Relaxed point defects in CdZn4Te4Se (Imm2)

Each is one defect in a periodic cell, named by the atoms that it adds and removes. Nearby atoms may have rearranged, and its site needn't be the most stable one. Unless it was free, the lattice is the bulk crystal's, which may come from another functional.

Bi in place of one Zn atom (BiCd5Se5Te20Zn19, charge +2, atomic moments summing to 0.6 μB), relaxed in HSE06:
50
Lattice="-8.6075 0 6.0972 2.1519 10.7086 3.0486 -4.3038 0 -12.1944" pbc="T T T"
Te -4.289 2.015 -10.361
Zn -6.538 2.059 -8.895
Te -6.422 4.215 -7.41
Te -2.142 8.519 -7.381
Zn -4.28 4.347 -5.877
Zn -4.323 8.637 -5.922
Zn -8.498 4.35 -5.812
Se -8.587 10.69 -4.591
Se -4.306 10.691 -4.589
Te -8.59 2.183 -4.379
Te -4.329 2.192 -4.385
Te -8.591 6.499 -4.364
Te -4.331 6.493 -4.395
Cd -2.158 10.701 -3.053
Zn -2.149 1.959 -2.976
Cd -6.444 10.68 -3.038
Zn -6.457 2.058 -2.855
Zn -2.169 6.461 -2.935
Zn -10.646 2.076 -2.794
Zn -10.647 6.368 -2.766
Zn -6.447 6.37 -2.84
Se -2.162 0 -1.543
Te -2.396 4.207 -1.515
Te -10.756 4.223 -1.305
Te -6.486 4.22 -1.348
Te -6.456 8.495 -1.317
Te -2.159 8.502 -1.318
Zn 0 8.707 0.112
Zn -8.602 4.361 0.192
Zn -4.42 4.357 0.235
Bi -0.004 4.386 0.164
Zn -8.579 8.649 0.196
Zn -4.314 8.665 0.166
Se -8.612 10.704 1.519
Se -4.318 10.704 1.5
Te -8.596 2.205 1.702
Te -4.283 2.194 1.694
Te -8.602 6.483 1.717
Te -4.286 6.501 1.699
Te 0.01 6.714 1.934
Cd -6.457 10.698 3.042
Cd -2.183 10.694 3.022
Zn -6.451 1.951 3.141
Zn -6.444 6.439 3.182
Zn -2.257 6.366 3.33
Te -6.204 4.197 4.612
Te -6.445 8.498 4.778
Te -2.165 8.526 4.78
Zn -4.308 8.634 6.283
Cd -6.447 10.6 9.07

Bi in place of one Zn atom (BiCd5Se5Te20Zn19, charge +1), relaxed in HSE06:
50
Lattice="-8.6075 0 6.0972 2.1519 10.7086 3.0486 -4.3038 0 -12.1944" pbc="T T T"
Te -4.304 1.958 -10.325
Zn -6.539 2.051 -8.905
Te -6.419 4.227 -7.436
Te -2.136 8.512 -7.373
Zn -4.347 8.636 -5.957
Zn -4.296 4.349 -5.892
Zn -8.513 4.353 -5.861
Se -4.355 10.673 -4.597
Te -8.615 2.196 -4.386
Te -4.366 2.17 -4.432
Te -8.605 6.483 -4.363
Te -4.342 6.501 -4.413
Cd -2.185 10.684 -3.099
Zn -2.203 2.008 -2.987
Cd -6.48 10.683 -3.031
Zn -6.473 2.062 -2.873
Zn -6.454 6.363 -2.85
Zn -2.183 6.447 -2.941
Zn -10.681 2.047 -2.801
Zn -10.676 6.367 -2.766
Se -2.171 0.029 -1.57
Te -2.435 4.221 -1.55
Te -6.515 4.216 -1.351
Te -10.77 4.208 -1.315
Te -6.463 8.489 -1.318
Te -2.153 8.507 -1.338
Zn -4.304 8.659 0.148
Zn -0.003 8.702 0.13
Zn -8.626 4.347 0.191
Zn -4.419 4.354 0.198
Bi -0.02 4.373 0.179
Zn -8.585 8.649 0.208
Se -8.587 10.69 1.544
Se -4.322 10.704 1.484
Te -8.608 2.207 1.717
Te -4.284 2.19 1.668
Te -8.604 6.477 1.715
Te -4.281 6.5 1.674
Te 0.014 6.764 1.949
Cd -2.177 10.693 3.003
Zn -6.436 1.984 3.144
Cd -6.435 10.697 3.069
Zn -6.429 6.422 3.172
Zn -2.233 6.387 3.301
Te -6.195 4.203 4.587
Te -6.451 8.485 4.778
Te -2.209 8.537 4.778
Zn -4.326 8.634 6.305
Se -4.313 10.705 7.601
Cd -6.478 10.607 9.082

Bi in place of one Zn atom (BiCd5Se5Te20Zn19, atomic moments summing to 0.6 μB), relaxed in HSE06:
50
Lattice="-8.6075 0 6.0972 2.1519 10.7086 3.0486 -4.3038 0 -12.1944" pbc="T T T"
Cd -4.334 0.073 -12.1
Te -4.297 2.306 -10.476
Zn -6.403 2.047 -8.981
Te -6.428 4.194 -7.413
Te -2.118 8.542 -7.355
Zn -4.354 8.639 -5.975
Zn -4.299 4.341 -5.893
Zn -8.504 4.3 -5.822
Se -4.354 10.683 -4.621
Te -4.378 2.134 -4.451
Se -8.655 10.667 -4.542
Te -4.358 6.508 -4.431
Te -8.637 2.157 -4.341
Te -8.615 6.453 -4.346
Cd -2.198 10.642 -3.114
Zn -2.207 1.968 -3.007
Cd -6.474 10.688 -3.045
Zn -10.82 2.023 -2.861
Zn -6.475 2.04 -2.867
Zn -2.211 6.383 -2.932
Zn -6.452 6.351 -2.845
Zn -10.667 6.365 -2.714
Te -2.544 4.155 -1.594
Se -2.125 0.037 -1.548
Te -10.769 4.179 -1.299
Te -6.526 4.2 -1.341
Te -6.463 8.484 -1.314
Te -2.119 8.473 -1.334
Bi -0.032 5.01 -0.286
Zn -4.283 8.64 0.129
Zn -8.635 4.324 0.202
Zn -4.432 4.302 0.23
Zn -8.584 8.63 0.245
Zn 0.011 8.673 0.212
Se -8.586 10.69 1.549
Se -4.315 10.677 1.491
Te -4.265 2.144 1.692
Te -8.59 2.177 1.726
Te -8.595 6.442 1.746
Te -4.258 6.483 1.658
Te 0.01 6.812 2.081
Cd -2.146 10.683 2.987
Cd -6.433 10.664 3.081
Zn -6.416 1.909 3.163
Zn -6.386 6.333 3.187
Zn -2.251 6.363 3.346
Te -6.109 4.12 4.572
Te -6.466 8.437 4.784
Te -2.246 8.542 4.795
Zn -4.357 8.619 6.335

Bi in place of one Zn atom (BiCd5Se5Te20Zn19, charge -1), relaxed in HSE06:
50
Lattice="-8.6075 0 6.0972 2.1519 10.7086 3.0486 -4.3038 0 -12.1944" pbc="T T T"
Te -4.292 1.831 -10.298
Cd -2.293 10.449 -9.143
Zn -6.522 2.048 -8.954
Te -6.373 4.265 -7.518
Te -2.13 8.276 -7.429
Cd -4.381 0.017 -6.169
Zn -4.279 8.65 -6.002
Zn -8.457 4.379 -5.941
Zn -4.308 4.383 -5.903
Se -4.409 10.686 -4.599
Te -8.657 2.24 -4.368
Te -4.389 2.203 -4.437
Te -8.531 6.486 -4.382
Te -4.347 6.52 -4.402
Zn -10.774 5.65 -3.346
Cd -6.516 10.705 -2.998
Zn -6.501 2.074 -2.885
Zn -2.259 2.217 -2.907
Zn -2.219 6.303 -2.881
Zn -6.43 6.385 -2.817
Zn -10.735 1.966 -2.727
Se -2.204 0.139 -1.613
Se -6.472 0.01 -1.544
Te -2.149 4.249 -1.353
Te -2.25 8.516 -1.414
Te -6.473 4.22 -1.336
Te -6.513 8.511 -1.28
Te -10.722 4.135 -1.229
Zn -4.279 4.354 0.1
Zn -0.147 8.789 0.08
Zn -8.553 4.345 0.244
Zn -8.707 8.645 0.21
Zn -4.335 8.664 0.168
Bi 0.537 4.554 0.858
Se -8.561 10.624 1.628
Te -4.321 2.225 1.686
Te -8.632 6.483 1.748
Te -4.351 6.491 1.668
Te -8.627 2.202 1.755
Te -0.078 7.23 2.146
Cd -2.15 10.706 3.028
Cd -6.4 10.679 3.136
Zn -6.463 2.011 3.202
Zn -6.472 6.398 3.213
Zn -2.294 6.484 3.266
Se -6.538 0.027 4.632
Te -6.225 4.214 4.643
Te -6.498 8.474 4.836
Te -2.266 8.586 4.853
Zn -4.373 8.688 6.373

Bi in place of one Zn atom (BiCd5Se5Te20Zn19, charge -2, atomic moments summing to 0.6 μB), relaxed in HSE06:
50
Lattice="-8.6075 0 6.0972 2.1519 10.7086 3.0486 -4.3038 0 -12.1944" pbc="T T T"
Te -4.284 1.851 -10.39
Zn -6.459 2.012 -8.975
Te -6.474 4.202 -7.469
Te -2.114 8.304 -7.396
Cd -4.378 0.031 -6.216
Zn -8.65 4.318 -5.974
Zn -4.344 8.604 -6.004
Zn -4.341 4.336 -5.943
Se -4.419 10.647 -4.61
Te -8.643 2.19 -4.358
Te -4.355 2.194 -4.442
Te -8.648 6.416 -4.359
Te -4.339 6.467 -4.409
Zn -2.18 2.374 -2.968
Zn -10.912 6.02 -3.046
Cd -6.534 10.674 -3.006
Zn -6.471 2.041 -2.892
Zn -6.481 6.332 -2.881
Zn -2.182 6.31 -2.898
Zn -10.771 1.962 -2.786
Se -2.175 0.307 -1.705
Te -2.251 8.539 -1.461
Te -6.436 4.191 -1.356
Te -2.022 4.31 -1.303
Te -6.491 8.456 -1.309
Te -10.711 4.099 -1.215
Zn -0.083 8.98 -0.106
Zn -4.217 4.298 0.078
Zn -8.535 4.296 0.229
Zn -8.643 8.585 0.232
Zn -4.315 8.607 0.17
Bi 0.055 4.891 1.469
Se -4.254 10.676 1.484
Se -8.549 10.616 1.593
Te -8.543 2.167 1.734
Te -4.275 2.158 1.661
Te -4.321 6.427 1.665
Te -8.565 6.432 1.753
Te -0.102 7.788 2.158
Zn -2.094 6.257 3.034
Cd 2.011 10.463 2.984
Cd -2.065 10.579 3.032
Cd -6.356 10.669 3.08
Zn -6.383 2.1 3.253
Zn -6.413 6.236 3.286
Se -6.519 0.006 4.594
Te -6.541 4.162 4.839
Te -2.296 8.426 4.836
Te -6.441 8.457 4.76
Zn -4.355 8.63 6.395

Bi in place of one Zn atom (BiCd5Se5Te20Zn19, charge +3), loosely relaxed in HSE06:
50
Lattice="-8.6075 0 6.0972 2.1519 10.7086 3.0486 -4.3038 0 -12.1944" pbc="T T T"
Te -4.285 2.052 -10.387
Zn -6.554 2.063 -8.89
Te -6.446 4.204 -7.396
Te -2.156 8.524 -7.391
Cd -4.298 0.005 -6.07
Zn -4.285 4.343 -5.873
Zn -4.315 8.634 -5.899
Zn -8.498 4.351 -5.767
Se -8.569 10.68 -4.596
Se -4.268 10.701 -4.59
Te -8.577 2.171 -4.379
Te -8.58 6.519 -4.369
Te -4.332 6.482 -4.387
Te -4.306 2.221 -4.339
Cd -6.42 10.674 -3.053
Zn -2.104 1.905 -2.978
Zn -2.165 6.48 -2.943
Zn -10.616 2.1 -2.786
Zn -6.456 2.051 -2.845
Zn -10.627 6.37 -2.775
Zn -6.445 6.374 -2.837
Se -10.799 0.006 -1.556
Te -2.367 4.191 -1.503
Te -6.472 4.22 -1.359
Te -10.757 4.238 -1.302
Te -6.454 8.496 -1.323
Te -2.177 8.497 -1.305
Bi -0.022 4.38 0.148
Zn -0.002 8.717 0.084
Zn -8.591 4.376 0.183
Zn -8.577 8.651 0.176
Zn -4.332 8.669 0.175
Zn -4.434 4.358 0.253
Se -4.325 10.702 1.507
Se -0.015 10.68 1.526
Te -8.592 2.209 1.678
Te -4.299 2.205 1.713
Te -8.607 6.491 1.708
Te -4.301 6.499 1.71
Te -0.001 6.649 1.891
Cd -6.481 10.7 3.014
Cd -2.203 10.7 3.032
Zn -6.478 1.93 3.137
Zn -6.467 6.465 3.182
Zn -2.283 6.343 3.341
Te -6.249 4.208 4.647
Te -6.442 8.515 4.773
Te -2.129 8.511 4.766
Zn -4.293 8.636 6.258
Cd -6.43 10.591 9.051

Bi in place of one Zn atom (BiCd5Se5Te20Zn19, charge -3), relaxed in HSE06:
50
Lattice="-8.6075 0 6.0972 2.1519 10.7086 3.0486 -4.3038 0 -12.1944" pbc="T T T"
Te -4.321 2.038 -10.484
Zn -6.465 2.006 -9.018
Te -2.122 8.335 -7.364
Te -6.61 4.037 -7.312
Cd -4.419 0.058 -6.234
Zn -4.388 4.315 -5.968
Zn -4.365 8.569 -5.992
Zn -8.781 4.234 -5.863
Se -4.444 10.632 -4.638
Te -4.348 2.204 -4.436
Te -4.339 6.441 -4.411
Te -8.685 2.095 -4.29
Te -8.743 6.359 -4.281
Zn -2.142 2.613 -3.049
Cd -6.548 10.635 -3.012
Zn -6.457 2.012 -2.889
Zn -6.508 6.309 -2.917
Zn -2.182 6.381 -2.887
Zn -10.875 1.915 -2.808
Zn -11 6.044 -2.797
Se -2.112 0.566 -1.823
Te -2.219 8.601 -1.461
Te -6.404 4.178 -1.372
Te -1.985 4.42 -1.262
Te -6.467 8.41 -1.304
Te -10.707 3.999 -1.153
Zn 0.009 9.257 -0.229
Zn -4.195 4.264 0.104
Zn -8.494 4.268 0.21
Zn -8.624 8.526 0.241
Zn -4.279 8.543 0.189
Se -4.223 10.64 1.47
Te -4.254 2.025 1.569
Bi -0.013 5.295 1.601
Se -8.58 10.577 1.585
Te -8.49 2.166 1.721
Te -4.267 6.383 1.717
Te -8.562 6.386 1.757
Te -0.056 8.142 2.01
Cd -1.943 10.382 2.89
Cd 1.97 10.515 2.958
Cd -6.346 10.689 3.035
Zn -6.303 2.058 3.233
Zn -2.019 6.071 3.213
Zn -6.389 6.182 3.278
Te -6.408 8.455 4.687
Te -6.582 4.098 4.816
Te -2.293 8.298 4.846
Zn -4.373 8.526 6.398
Se -4.363 10.648 7.617

V in place of one Cd atom (Cd4Se5Te20VZn20, charge +1, atomic moments summing to 1.8 μB), relaxed in r2SCAN+rVV10:
50
Lattice="-8.6075 0 6.0972 2.1519 10.7086 3.0486 -4.3038 0 -12.1944" pbc="T T T"
Te -4.309 2.086 -10.559
Zn -6.467 2.048 -8.965
Te -2.163 8.603 -7.509
Te -6.421 4.198 -7.429
Cd -8.618 0 -6.078
Cd -4.308 0.005 -6.093
Zn -8.588 4.323 -5.929
Zn -4.282 4.324 -5.879
Zn -4.33 8.653 -5.915
Se -4.321 10.704 -4.594
Te -8.595 2.204 -4.373
Te -8.582 6.457 -4.382
Te -4.269 6.492 -4.396
Te -4.269 2.184 -4.335
Zn -10.749 2.072 -2.884
Zn -6.442 2.073 -2.858
Zn -10.749 6.368 -2.893
Zn -6.423 6.371 -2.867
Zn -2.111 2.099 -2.84
Zn -2.143 6.393 -2.844
Se -10.769 0.012 -1.561
Se -6.431 -0.001 -1.555
Te -10.775 4.239 -1.352
Te -6.447 4.235 -1.335
Te -2.174 4.243 -1.313
Te -6.441 8.497 -1.323
Te -2.134 8.525 -1.295
Cd -8.602 0.005 -0.024
Cd -4.311 0.002 0.025
Zn -0.013 4.328 0.168
Zn -8.611 4.361 0.159
Zn -4.326 4.352 0.215
Zn -4.295 8.634 0.192
Zn 0.018 8.597 0.206
Zn -8.601 8.672 0.159
Se 0.135 10.698 1.6
Te -8.612 2.216 1.703
Te -0.021 6.442 1.744
Te -8.637 6.503 1.682
Te -4.315 6.485 1.737
Te -4.328 2.198 1.757
Zn -6.501 2.113 3.243
Zn -6.488 6.387 3.217
Zn -2.182 6.351 3.265
Se -6.589 0.006 4.62
Te -6.459 4.254 4.772
Te -6.467 8.512 4.772
Te -2.181 8.503 4.798
Zn -4.343 8.607 6.301
V -6.445 10.693 9.101

V in place of one Cd atom (Cd4Se5Te20VZn20, charge -1, atomic moments summing to 3 μB), relaxed in r2SCAN+rVV10:
50
Lattice="-8.6075 0 6.0972 2.1519 10.7086 3.0486 -4.3038 0 -12.1944" pbc="T T T"
Te -4.294 2.055 -10.543
Zn -6.4 2.062 -8.994
Te -2.153 8.641 -7.477
Te -6.449 4.218 -7.427
Cd -8.61 0.003 -6.117
Cd -4.301 0 -6.109
Zn -8.601 4.341 -5.9
Zn -4.301 4.359 -5.897
Zn -4.256 8.642 -5.938
Se -4.294 10.707 -4.608
Te -8.617 2.203 -4.361
Te -4.311 2.209 -4.369
Te -8.611 6.491 -4.373
Te -4.297 6.488 -4.361
Zn -10.81 2.102 -2.889
Zn -6.468 2.072 -2.861
Zn -2.168 2.038 -2.849
Zn -10.763 6.444 -2.811
Zn -6.459 6.368 -2.849
Zn -2.149 6.35 -2.839
Se -10.757 0.018 -1.562
Te -6.457 4.225 -1.315
Te -2.141 4.211 -1.313
Te -10.763 4.259 -1.326
Te -6.469 8.504 -1.313
Te -2.159 8.499 -1.318
Cd -8.628 0.002 0.004
Cd -4.302 0.002 -0.02
Zn -8.62 4.337 0.205
Zn -4.297 4.342 0.199
Zn 0.007 4.265 0.248
Zn -8.655 8.646 0.169
Zn -4.32 8.63 0.184
Zn -0.013 8.645 0.208
Se -4.329 10.704 1.492
Se 0.012 10.698 1.522
Te -8.616 2.202 1.741
Te -4.286 2.204 1.73
Te -8.612 6.485 1.729
Te -4.311 6.479 1.739
Te 0.002 6.454 1.729
Zn -6.443 2.062 3.233
Zn -6.47 6.371 3.267
Zn -2.148 6.376 3.256
Se -6.458 0.02 4.559
Te -6.456 4.22 4.779
Te -6.457 8.508 4.799
Te -2.14 8.512 4.784
Zn -4.289 8.673 6.296
V -6.44 10.694 8.969

V in place of one Cd atom (Cd4Se5Te20VZn20, charge -3, atomic moments summing to 2.9 μB), relaxed in r2SCAN+rVV10:
50
Lattice="-8.6075 0 6.0972 2.1519 10.7086 3.0486 -4.3038 0 -12.1944" pbc="T T T"
Te -4.315 2.089 -10.564
Zn -6.387 2.112 -8.987
Se -6.49 0.016 -7.705
Te -2.134 8.67 -7.538
Te -6.436 4.25 -7.391
Cd -4.333 0.002 -6.158
Zn -4.212 8.649 -5.97
Zn -8.604 4.348 -5.883
Zn -4.272 4.375 -5.872
Te -8.639 2.196 -4.373
Te -4.322 2.212 -4.377
Te -8.62 6.502 -4.378
Te -4.29 6.505 -4.351
Cd -6.502 10.706 -3.11
Zn -10.839 2.098 -2.883
Zn -6.481 2.053 -2.865
Zn -2.18 2.035 -2.826
Zn -2.145 6.347 -2.813
Zn -10.752 6.449 -2.776
Zn -6.465 6.387 -2.846
Se -10.76 0.009 -1.579
Te -10.745 4.249 -1.31
Te -6.477 4.227 -1.328
Te -2.15 4.21 -1.292
Te -6.49 8.512 -1.31
Te -2.156 8.505 -1.318
Cd -4.254 0.005 -0.071
Zn -8.61 4.316 0.238
Zn -4.319 4.308 0.2
Zn -8.688 8.629 0.176
Zn -4.325 8.62 0.177
Zn -0.007 8.653 0.225
Zn 0.004 4.291 0.261
Se -4.31 10.687 1.483
Se 0.092 10.701 1.522
Te -4.28 2.185 1.746
Te -8.613 6.472 1.748
Te -4.323 6.454 1.731
Te 0.024 6.472 1.748
Te -8.62 2.187 1.771
Cd -6.469 10.707 3.03
Zn -2.145 6.37 3.244
Zn -6.441 2.027 3.263
Zn -6.47 6.353 3.278
Te -6.453 4.202 4.794
Te -6.451 8.489 4.802
Te -2.107 8.506 4.759
V -8.586 0.042 5.955
Zn -4.262 8.67 6.271
Se -4.371 10.689 7.604

V in place of one Cd atom (Cd4Se5Te20VZn20, charge -2, atomic moments summing to 3.5 μB), relaxed in r2SCAN+rVV10:
50
Lattice="-8.6075 0 6.0972 2.1519 10.7086 3.0486 -4.3038 0 -12.1944" pbc="T T T"
Te -4.314 2.095 -10.552
Zn -6.396 2.101 -8.99
Se -6.461 0.009 -7.682
Te -2.136 8.641 -7.513
Te -6.457 4.249 -7.407
Zn -4.222 8.643 -5.959
Zn -8.612 4.356 -5.885
Zn -4.304 4.365 -5.889
Te -8.643 2.192 -4.376
Te -4.319 2.205 -4.376
Te -8.618 6.502 -4.369
Te -4.302 6.492 -4.356
Cd -6.496 10.704 -3.111
Cd -2.17 10.706 -3.082
Zn -10.839 2.096 -2.885
Zn -6.488 2.059 -2.885
Zn -2.174 2.035 -2.829
Zn -2.153 6.349 -2.832
Zn -10.755 6.439 -2.784
Zn -6.466 6.367 -2.847
Se -10.762 -0.001 -1.57
Se -2.064 0.002 -1.516
Te -10.76 4.24 -1.31
Te -6.461 4.212 -1.324
Te -2.137 4.214 -1.305
Te -6.484 8.505 -1.315
Te -2.151 8.503 -1.317
Cd -4.257 0.008 -0.063
Zn -8.617 4.319 0.212
Zn -4.297 4.325 0.197
Zn -8.679 8.614 0.172
Zn -4.327 8.632 0.17
Zn -0.001 8.668 0.232
Zn 0.006 4.299 0.266
Se -4.327 10.701 1.487
Te -4.287 2.192 1.731
Te -8.604 6.463 1.743
Te -4.305 6.473 1.727
Te 0.026 6.485 1.741
Te -8.617 2.192 1.754
Cd -6.478 10.707 3.049
Zn -2.133 6.388 3.248
Zn -6.442 2.031 3.258
Zn -6.457 6.353 3.272
Te -6.459 4.206 4.788
Te -6.451 8.495 4.795
Te -2.118 8.523 4.771
V -8.58 0.026 5.979
Zn -4.271 8.673 6.284
Se -4.363 10.696 7.608

V in place of one Cd atom (Cd4Se5Te20VZn20, atomic moments summing to 2.5 μB), loosely relaxed in r2SCAN+rVV10:
50
Lattice="-8.6075 0 6.0972 2.1519 10.7086 3.0486 -4.3038 0 -12.1944" pbc="T T T"
Te -4.283 2.073 -10.562
Zn -6.411 2.053 -8.998
Se -10.755 0.015 -7.559
Te -2.138 8.627 -7.513
Te -6.433 4.199 -7.435
Cd -8.548 0.007 -6.079
Cd -4.289 0 -6.103
Zn -4.268 8.652 -5.954
Zn -8.594 4.33 -5.919
Zn -4.29 4.336 -5.894
Se -4.28 10.704 -4.615
Te -8.596 2.211 -4.361
Te -4.288 2.194 -4.356
Te -8.594 6.469 -4.378
Te -4.282 6.494 -4.4
Zn -10.778 2.093 -2.892
Zn -6.447 2.079 -2.856
Zn -6.435 6.376 -2.867
Zn -2.152 6.365 -2.855
Zn -2.15 2.067 -2.838
Zn -10.751 6.407 -2.847
Se -10.755 0.019 -1.565
Te -10.759 4.248 -1.335
Te -6.447 4.237 -1.324
Te -2.161 4.229 -1.31
Te -6.451 8.499 -1.318
Te -2.153 8.502 -1.318
Cd -8.624 0.004 0.002
Zn -8.608 4.346 0.195
Zn -4.314 4.348 0.212
Zn -0.004 4.299 0.214
Zn -4.306 8.626 0.186
Zn -0.019 8.592 0.207
Zn -8.63 8.663 0.155
Se -4.33 10.705 1.484
Se -0.059 10.681 1.538
Te -8.604 2.205 1.743
Te -0.011 6.439 1.749
Te -8.624 6.503 1.703
Te -4.309 6.484 1.742
Te -4.309 2.201 1.751
Cd -2.228 10.702 3.084
Zn -6.478 6.393 3.237
Zn -6.455 2.083 3.269
Zn -2.167 6.361 3.268
Te -6.46 4.255 4.776
Te -6.465 8.516 4.802
Te -2.17 8.497 4.809
Zn -4.317 8.656 6.327
V -6.501 10.704 8.957

V in place of one Cd atom (Cd4Se5Te20VZn20, charge +2, atomic moments summing to 1.1 μB), relaxed in r2SCAN+rVV10:
50
Lattice="-8.6075 0 6.0972 2.1519 10.7086 3.0486 -4.3038 0 -12.1944" pbc="T T T"
Te -4.319 2.084 -10.573
Zn -6.472 2.048 -8.971
Te -2.154 8.619 -7.528
Te -6.426 4.189 -7.424
Cd -4.295 0.004 -6.114
Zn -8.599 4.331 -5.938
Zn -4.276 4.323 -5.896
Zn -4.308 8.656 -5.933
Se -4.308 10.7 -4.601
Te -8.597 2.202 -4.372
Te -8.583 6.44 -4.37
Te -4.271 6.49 -4.404
Te -4.268 2.177 -4.329
Cd -6.455 10.702 -3.045
Zn -10.767 2.067 -2.898
Zn -6.445 2.07 -2.864
Zn -10.756 6.374 -2.888
Zn -6.418 6.374 -2.875
Zn -2.148 6.39 -2.855
Zn -2.11 2.099 -2.835
Se -10.758 0.004 -1.568
Te -10.767 4.224 -1.361
Te -6.453 4.233 -1.335
Te -2.17 4.253 -1.311
Te -6.437 8.493 -1.313
Te -2.126 8.524 -1.287
Cd -8.605 0.012 -0.019
Cd -4.308 0 0.032
Zn -8.611 8.668 0.148
Zn -8.62 4.349 0.159
Zn -4.327 4.341 0.208
Zn -0.021 4.341 0.181
Zn -4.29 8.643 0.186
Zn 0.02 8.613 0.213
Se -4.28 10.703 1.509
Se 0.123 10.7 1.62
Te -8.61 2.211 1.719
Te -8.635 6.503 1.686
Te -4.311 6.476 1.738
Te -0.026 6.453 1.749
Te -4.336 2.195 1.759
Zn -6.489 6.396 3.213
Zn -6.504 2.111 3.253
Zn -2.18 6.37 3.274
Se -6.576 0.004 4.632
Te -6.471 4.259 4.776
Te -6.467 8.515 4.783
Te -2.181 8.503 4.819
Zn -4.344 8.607 6.309
V -6.444 10.705 9.091

V in place of one Cd atom (Cd4Se5Te20VZn20, charge +1, atomic moments summing to 1.8 μB), loosely relaxed in HSE06:
50
Lattice="-8.6075 0 6.0972 2.1519 10.7086 3.0486 -4.3038 0 -12.1944" pbc="T T T"
Te -4.312 2.073 -10.562
Zn -6.474 2.047 -8.972
Te -2.152 8.619 -7.521
Te -6.42 4.192 -7.43
Cd -8.613 0.004 -6.071
Cd -4.309 0.004 -6.084
Zn -8.593 4.338 -5.935
Zn -4.279 4.333 -5.888
Zn -4.323 8.651 -5.924
Se -4.317 10.701 -4.59
Te -8.595 2.227 -4.373
Te -8.587 6.461 -4.374
Te -4.275 6.497 -4.397
Te -4.274 2.197 -4.341
Zn -10.749 2.07 -2.885
Zn -6.443 2.073 -2.857
Zn -10.757 6.369 -2.896
Zn -6.425 6.362 -2.868
Zn -2.114 2.096 -2.843
Zn -2.144 6.384 -2.843
Se -10.774 0.012 -1.554
Te -10.766 4.24 -1.362
Te -6.453 4.228 -1.336
Te -2.164 4.236 -1.314
Te -6.449 8.492 -1.328
Te -2.127 8.51 -1.29
Cd -8.606 0.011 -0.016
Cd -4.312 0.002 0.034
Zn -0.009 4.327 0.169
Zn -8.611 4.364 0.162
Zn -4.325 4.352 0.207
Zn -4.297 8.636 0.191
Zn 0.027 8.602 0.208
Zn -8.601 8.667 0.164
Se -4.28 10.707 1.51
Se 0.132 10.702 1.614
Te -8.61 2.221 1.711
Te -4.331 2.205 1.75
Te -0.025 6.444 1.734
Te -8.631 6.499 1.691
Te -4.307 6.486 1.729
Zn -6.498 2.105 3.244
Zn -6.48 6.38 3.215
Zn -2.178 6.348 3.265
Te -6.466 4.247 4.764
Te -6.468 8.512 4.762
Te -2.183 8.501 4.8
Zn -4.35 8.606 6.297
Se -4.435 10.708 7.684
V -6.446 10.701 9.103

V in place of one Cd atom (Cd4Se5Te20VZn20, atomic moments summing to 2.6 μB), loosely relaxed in HSE06:
50
Lattice="-8.6075 0 6.0972 2.1519 10.7086 3.0486 -4.3038 0 -12.1944" pbc="T T T"
Te -4.282 2.066 -10.557
Zn -6.413 2.054 -9.007
Se -10.74 0.007 -7.558
Te -2.143 8.639 -7.519
Te -6.434 4.192 -7.438
Cd -8.543 0.008 -6.072
Cd -4.291 -0.001 -6.094
Zn -4.265 8.648 -5.957
Zn -8.595 4.345 -5.925
Zn -4.289 4.346 -5.909
Se -4.276 10.704 -4.609
Te -8.595 2.231 -4.365
Te -4.299 2.209 -4.367
Te -8.604 6.466 -4.369
Te -4.29 6.495 -4.398
Zn -10.776 2.081 -2.894
Zn -6.45 2.081 -2.855
Zn -6.44 6.368 -2.869
Zn -2.152 6.354 -2.859
Zn -2.16 2.069 -2.844
Zn -10.753 6.409 -2.835
Se -10.761 0.009 -1.559
Te -10.752 4.237 -1.347
Te -6.455 4.233 -1.325
Te -2.148 4.224 -1.313
Te -6.451 8.492 -1.321
Te -2.156 8.489 -1.319
Cd -8.632 0.01 0.012
Zn -8.637 8.658 0.146
Zn -8.609 4.349 0.195
Zn -0.001 4.294 0.223
Zn -4.31 4.35 0.203
Zn -4.307 8.63 0.189
Zn -0.02 8.607 0.203
Se -4.334 10.707 1.504
Se -0.076 10.691 1.543
Te -4.312 2.215 1.746
Te -8.612 6.502 1.708
Te -4.304 6.485 1.736
Te -0.005 6.451 1.738
Te -8.601 2.213 1.754
Cd -2.233 10.705 3.095
Zn -6.469 6.387 3.246
Zn -6.449 2.075 3.271
Zn -2.159 6.353 3.263
Te -6.467 4.244 4.775
Te -6.46 8.517 4.805
Te -2.167 8.49 4.801
V -8.65 0.003 5.909
Zn -4.307 8.648 6.329

V in place of one Cd atom (Cd4Se5Te20VZn20, charge -1, atomic moments summing to 3.1 μB), loosely relaxed in HSE06:
50
Lattice="-8.6075 0 6.0972 2.1519 10.7086 3.0486 -4.3038 0 -12.1944" pbc="T T T"
Te -4.308 2.072 -10.535
Zn -6.405 2.072 -8.995
Se -6.448 0.003 -7.647
Te -2.156 8.625 -7.486
Te -6.449 4.222 -7.423
Cd -8.607 0.007 -6.106
Zn -8.604 4.352 -5.902
Zn -4.299 4.361 -5.907
Zn -4.249 8.642 -5.94
Te -8.619 2.218 -4.362
Te -4.312 2.211 -4.374
Te -8.616 6.486 -4.365
Te -4.305 6.489 -4.37
Cd -2.154 10.706 -3.052
Zn -10.818 2.091 -2.89
Zn -6.468 2.072 -2.864
Zn -6.462 6.368 -2.855
Zn -2.168 2.041 -2.844
Zn -2.152 6.344 -2.844
Zn -10.764 6.443 -2.805
Se -10.763 0.007 -1.551
Te -10.758 4.249 -1.34
Te -6.462 4.227 -1.32
Te -2.132 4.213 -1.313
Te -6.476 8.503 -1.316
Te -2.156 8.49 -1.316
Cd -8.629 0.005 0.011
Zn -8.622 4.346 0.204
Zn -4.294 4.346 0.193
Zn -8.669 8.641 0.16
Zn -4.321 8.635 0.181
Zn -0.012 8.648 0.211
Zn 0.006 4.271 0.26
Se -4.323 10.705 1.508
Se -0.013 10.701 1.525
Te -8.606 2.212 1.75
Te -4.293 2.209 1.722
Te -8.604 6.488 1.732
Te -4.303 6.485 1.73
Te 0.011 6.466 1.725
Cd -2.149 10.706 3.041
Zn -6.434 2.061 3.243
Zn -2.138 6.365 3.244
Zn -6.461 6.363 3.263
Se -6.431 0.002 4.552
Te -6.466 4.223 4.784
Te -6.457 8.503 4.792
Te -2.136 8.493 4.779
Zn -4.284 8.655 6.291
V -6.437 10.701 8.971
